Relaxed point defects in W5Ge3 (I4/mcm)

Each is one defect in a periodic cell, named by the atoms that it adds and removes. Nearby atoms may have rearranged, and its site needn't be the most stable one. Unless it was free, the lattice is the bulk crystal's, which may come from another functional.

One W vacancy (Ge18W29), relaxed in r2SCAN:
47
Lattice="0 9.8215 0 -9.8215 0 0 4.9108 -4.9108 7.5184" pbc="T T T"
W -2.247 0.78 0.019
W -4.13 2.664 0.019
W -5.691 7.158 0.019
W -7.575 9.041 0.019
Ge -1.563 3.348 0.269
Ge -8.259 6.473 0.269
W -4.911 0 1.253
Ge 0 0 1.253
Ge -4.911 4.911 1.253
Ge -8.259 3.348 2.237
Ge -1.563 6.473 2.237
Ge -6.559 -1.649 2.524
W -2.247 -0.78 2.487
W -7.575 0.78 2.487
Ge -3.262 1.649 2.524
W -5.691 2.664 2.487
W -4.13 7.158 2.487
W -0.72 2.268 2.581
W -2.643 4.191 2.581
W -7.179 5.631 2.581
W 0.72 7.554 2.581
W 0 4.911 3.624
W -4.911 0 3.834
Ge 0 0 3.769
Ge -4.911 4.911 3.769
W -5.667 -2.635 4.986
W -0.756 -2.276 5.038
Ge -3.257 -1.654 4.972
W 2.276 -0.756 4.986
W -2.276 0.756 4.986
Ge -6.565 1.654 4.972
W 0.756 2.276 5.038
W -4.155 2.635 4.986
W 2.635 4.155 5.038
W -2.635 5.667 5.038
Ge 1.654 -3.257 5.053
Ge -1.654 3.257 5.053
W 0 4.911 6.191
Ge 0 0 6.255
Ge -4.911 4.911 6.255
W -4.911 0 6.401
W -4.191 -2.643 7.444
W -2.268 -0.72 7.444
W 2.268 0.72 7.444
W 4.191 2.643 7.444
Ge -1.649 -3.262 7.5
Ge 1.649 3.262 7.5

One Ge vacancy (Ge17W30), relaxed in r2SCAN:
47
Lattice="0 9.8215 0 -9.8215 0 0 4.9108 -4.9108 7.5184" pbc="T T T"
W -2.266 0.724 0.033
Ge -6.594 1.671 0.002
W -9.098 2.266 0.033
W -4.193 2.655 0
Ge -1.671 3.228 0.002
W -7.166 4.193 0
W -2.655 5.629 0
Ge -8.151 6.594 0.002
W -5.629 7.166 0
W -0.724 7.556 0.033
Ge -3.228 8.151 0.002
W -7.556 9.098 0.033
W -4.911 0 1.253
Ge -4.911 4.911 1.253
W 0 4.911 1.253
W -2.266 -0.724 2.473
W -7.556 0.724 2.473
Ge -3.228 1.671 2.504
W -0.724 2.266 2.473
W -5.629 2.655 2.506
Ge -8.151 3.228 2.504
W -2.655 4.193 2.506
W -7.166 5.629 2.506
Ge -1.671 6.594 2.504
W -4.193 7.166 2.506
W 0.724 7.556 2.473
Ge -6.594 8.151 2.504
Ge 0 0 3.443
W -4.911 0 3.758
W 0 4.911 3.758
Ge -4.911 4.911 3.859
Ge 1.669 -3.242 5.012
W -5.644 -2.653 5.03
W -0.734 -2.258 4.995
Ge -3.242 -1.669 5.012
W 2.258 -0.734 4.995
W -2.258 0.734 4.995
Ge 3.242 1.669 5.012
W 0.734 2.258 4.995
W -4.177 2.653 5.03
Ge -1.669 3.242 5.012
W 2.653 4.177 5.03
W -2.653 5.644 5.03
Ge 0 0 6.166
W -4.911 0 6.267
W 0 4.911 6.267
Ge -4.911 4.911 6.582
